Relaxed crystal structures

Mg2(BO3)F (Pnma), relaxed in r2SCAN:
{"group": "Pnma", "cell": {"a": 9.328, "b": 3.091, "c": 9.41}, "sites": [["Mg", "4c", 0.1017, 0.25, 0.1813], ["Mg", "4c", 0.1345, 0.25, 0.57], ["B", "4c", 0.173, 0.25, 0.87], ["O", "4c", 0.0285, 0.25, 0.8571], ["O", "4c", 0.2387, 0.25, 0.0025], ["O", "4c", 0.2569, 0.25, 0.7483], ["F", "4c", 0.0081, 0.25, 0.39]]}

KMgAsO4 (R-3), relaxed in r2SCAN:
{"group": "R-3", "cell": {"a": 5.033, "c": 28.561}, "sites": [["K", "6c", 0, 0, 0.2113], ["Mg", "6c", 0, 0, 0.3357], ["As", "6c", 0, 0, 0.0606], ["O", "6c", 0, 0, 0.1191], ["O", "18f", 0.0091, 0.3502, 0.6255]]}

KMgAsO4 (Pna21), relaxed in r2SCAN:
{"group": "Pna2_1", "cell": {"a": 8.537, "b": 9.283, "c": 5.603}, "sites": [["K", "4a", 0.0018, 0.767, 0.25], ["Mg", "4a", 0.2963, 0.0807, 0.2625], ["As", "4a", 0.2107, 0.4263, 0.2595], ["O", "4a", 0.0173, 0.4426, 0.2184], ["O", "4a", 0.2512, 0.2684, 0.3955], ["O", "4a", 0.2937, 0.4397, 0.9863], ["O", "4a", 0.2788, 0.5598, 0.4362]]}

KMgAsO4 (Pc), relaxed in r2SCAN:
{"group": "Pn", "cell": {"a": 5.575, "b": 8.624, "c": 9.331, "beta": 92.1}, "sites": [["K", "2a", 0.25, 0.7591, 0.767], ["K", "2a", 0.7704, 0.7495, 0.182], ["Mg", "2a", 0.2486, 0.0782, 0.0548], ["Mg", "2a", 0.8116, 0.4502, 0.8793], ["As", "2a", 0.2424, 0.9556, 0.3894], ["As", "2a", 0.8039, 0.5273, 0.5314], ["O", "2a", 0.2321, 0.767, 0.3447], ["O", "2a", 0.3563, 0.0568, 0.253], ["O", "2a", 0.9641, 0.0204, 0.423], ["O", "2a", 0.4157, 0.987, 0.5393], ["O", "2a", 0.7344, 0.7113, 0.4869], ["O", "2a", 0.9339, 0.5163, 0.6968], ["O", "2a", 0.5385, 0.4332, 0.5116], ["O", "2a", 1.0021, 0.4542, 0.4168]]}
